Relaxed structures from a DFT study of these cases:
- the reaction In(CO)* + CO(g) → In(CO)2* at a top In atom (originally bonded to 6 F) on InF3(01-12)
- the reaction In(CO)2* + 3 F* → In vacancy + InF3(CO)2(g) at a top In atom (originally bonded to 6 F) on InF3(01-12)
- the reaction In* + 3 F* → In vacancy + InF3(g) at a top In atom (originally bonded to 6 F) on InF3(01-12)
- the reaction In* + 3 F* + 2 CO(g) → In vacancy + InF3(CO)2(g) at a top In atom (originally bonded to 6 F) on InF3(01-12)
- the vacancy left by removing a top In atom (originally bonded to 6 F) and 3 F on InF3(01-12)
- the etch reaction InF3(s) + 2 CO(g) → InF3(CO)2(g) of bulk InF3 (R-3c)
- a top In atom (originally bonded to 6 F) carrying 1 CO on InF3(01-12)
- a top In atom (originally bonded to 6 F) carrying 2 CO on InF3(01-12)

They can include metastable forms and reference structures, such as a clean host or a free molecule. Learned potentials proposed many of the starting structures, and made any amorphous part.

A slab (C2F72In24O2), relaxed in r2SCAN+rVV10 with the first 24 atoms held:
100
Lattice="11.4597 0 0 5.7299 10.2496 0 0 0 30" pbc="T T F"
F 4.925 1.24 6.003
F 10.655 1.24 6.003
F 7.801 6.435 6
F 13.531 6.436 6
F 10.554 8.828 6.565
F 16.284 8.828 6.565
F 7.689 9.105 6.56
F 13.419 9.105 6.56
F 5.389 3.709 6.727
F 11.118 3.709 6.727
F 2.524 3.971 6.723
F 8.254 3.971 6.723
In 0.406 0.037 7.272
In 6.136 0.037 7.272
F 1.966 1.437 7.312
F 7.696 1.437 7.312
In 3.796 2.465 7.317
In 9.526 2.465 7.317
In 6.662 5.218 7.319
In 12.392 5.218 7.319
F 4.825 6.239 7.313
F 10.555 6.239 7.314
In 9 7.645 7.278
In 14.73 7.645 7.277
F 4.734 0.992 8.479
F 10.482 1.017 8.491
F 13.282 6.721 8.456
F 7.513 6.755 8.456
F 9.639 8.392 9.1
F 6.785 9.621 9.14
F 12.505 9.555 9.108
F 3.727 3.337 9.209
F 9.455 3.357 9.184
F 6.587 4.316 9.184
F 12.357 4.307 9.193
F 15.359 8.302 9.165
F 8.734 0.87 10.523
F 8.794 5.921 10.533
F 11.607 6.773 10.513
F 3.026 0.901 10.605
F 14.497 5.924 10.644
F 5.945 1.785 10.688
F 5.847 6.789 10.727
F 11.718 1.78 10.754
In 9.817 7.645 11.04
In 1.244 0.006 11.134
In 6.935 0.013 11.062
In 9.829 2.538 11.074
In 4.095 2.586 11.134
In 6.973 5.083 11.079
In 12.66 5.095 11.114
In 15.488 7.66 11.18
F 7.992 8.491 11.495
F 10.873 9.359 11.525
F 16.589 9.393 11.537
F 8.036 3.398 11.606
F 5.123 4.307 11.629
F 10.798 4.3 11.554
F 13.664 8.533 11.583
F 2.321 3.465 11.716
F 10.11 6.848 12.939
F 7.196 0.703 13.007
F 9.905 1.808 13.039
F 7.461 5.778 12.972
F 1.555 0.598 13.12
F 4.285 1.846 13.1
F 12.856 5.853 13.063
F 3.934 6.854 13.124
O 6.264 7.979 13.515
F 6.454 3.436 13.742
F 11.988 3.395 13.702
F 9.363 9.348 13.775
F 15.096 9.291 13.937
C 6.795 8.576 14.306
F 12.062 8.627 14.464
F 3.322 3.952 14.694
In 10.22 7.725 14.801
In 13.435 10.169 14.849
In 10.556 2.47 14.895
In 4.944 2.646 14.906
In 12.888 4.851 14.878
In 7.287 4.986 14.879
F 9.128 4.01 14.969
In 2.291 0.04 15.109
In 15.485 7.556 15.107
F 5.481 5.988 15.161
F 8.429 6.656 15.372
F 6.082 1.01 15.539
F 11.905 1.013 15.464
F 11.318 6.135 15.477
F 8.985 1.365 15.663
F 3.4 1.589 15.845
F 14.106 6.2 15.837
F 5.516 8.493 16.078
F 11.792 3.625 16.2
F 6.196 3.737 16.225
F 14.129 8.797 16.238
F 9.446 9.004 16.237
C 7.31 9.871 17.456
O 7.04 9.636 18.517

A slab (C2F72In24O2), relaxed in r2SCAN+rVV10 with the first 24 atoms held:
100
Lattice="11.4597 0 0 5.7299 10.2496 0 0 0 30" pbc="T T F"
F 4.925 1.24 6.003
F 10.655 1.24 6.003
F 7.801 6.435 6
F 13.531 6.436 6
F 10.554 8.828 6.565
F 16.284 8.828 6.565
F 7.689 9.105 6.56
F 13.419 9.105 6.56
F 5.389 3.709 6.727
F 11.118 3.709 6.727
F 2.524 3.971 6.723
F 8.254 3.971 6.723
In 0.406 0.037 7.272
In 6.136 0.037 7.272
F 1.966 1.437 7.312
F 7.696 1.437 7.312
In 3.796 2.465 7.317
In 9.526 2.465 7.317
In 6.662 5.218 7.319
In 12.392 5.218 7.319
F 4.825 6.239 7.313
F 10.555 6.239 7.314
In 9 7.645 7.278
In 14.73 7.645 7.277
F 4.733 0.992 8.479
F 10.482 1.016 8.491
F 13.282 6.721 8.456
F 7.514 6.754 8.456
F 9.64 8.391 9.101
F 6.785 9.619 9.139
F 12.506 9.557 9.108
F 3.727 3.337 9.209
F 9.455 3.354 9.185
F 6.587 4.317 9.184
F 12.358 4.306 9.192
F 15.359 8.301 9.166
F 8.735 0.868 10.526
F 8.793 5.92 10.534
F 11.607 6.772 10.511
F 3.025 0.901 10.602
F 14.497 5.923 10.643
F 5.945 1.784 10.687
F 5.846 6.789 10.726
F 11.716 1.778 10.756
In 9.818 7.643 11.041
In 1.245 0.004 11.132
In 6.935 0.012 11.063
In 9.828 2.538 11.077
In 4.094 2.585 11.133
In 6.972 5.083 11.08
In 12.66 5.094 11.114
In 15.488 7.659 11.18
F 7.991 8.489 11.492
F 10.873 9.358 11.523
F 16.589 9.391 11.538
F 8.034 3.396 11.604
F 5.122 4.306 11.628
F 10.798 4.301 11.552
F 13.663 8.531 11.582
F 2.321 3.463 11.716
F 10.112 6.845 12.939
F 7.194 0.703 13.009
F 9.899 1.812 13.045
F 7.46 5.775 12.975
F 1.562 0.597 13.115
F 4.287 1.842 13.098
F 12.858 5.853 13.063
F 3.938 6.848 13.124
O 6.264 7.975 13.511
F 6.452 3.44 13.743
F 11.98 3.398 13.703
F 9.367 9.344 13.769
F 15.089 9.287 13.929
C 6.796 8.574 14.3
F 12.06 8.629 14.463
F 3.324 3.952 14.687
In 10.22 7.723 14.802
In 13.434 10.169 14.85
In 10.553 2.471 14.902
In 4.943 2.644 14.904
In 12.889 4.849 14.877
In 7.284 4.986 14.885
F 9.12 4.004 14.981
In 2.295 0.034 15.103
In 15.481 7.555 15.104
F 5.486 5.998 15.179
F 8.43 6.653 15.374
F 6.084 1.011 15.541
F 11.907 1.014 15.451
F 11.32 6.134 15.477
F 8.995 1.35 15.675
F 3.397 1.59 15.838
F 14.11 6.194 15.837
F 5.509 8.51 16.064
F 11.798 3.621 16.202
F 6.188 3.738 16.226
F 14.126 8.792 16.236
F 9.44 9.003 16.233
C 7.244 9.946 17.437
O 6.866 9.823 18.484
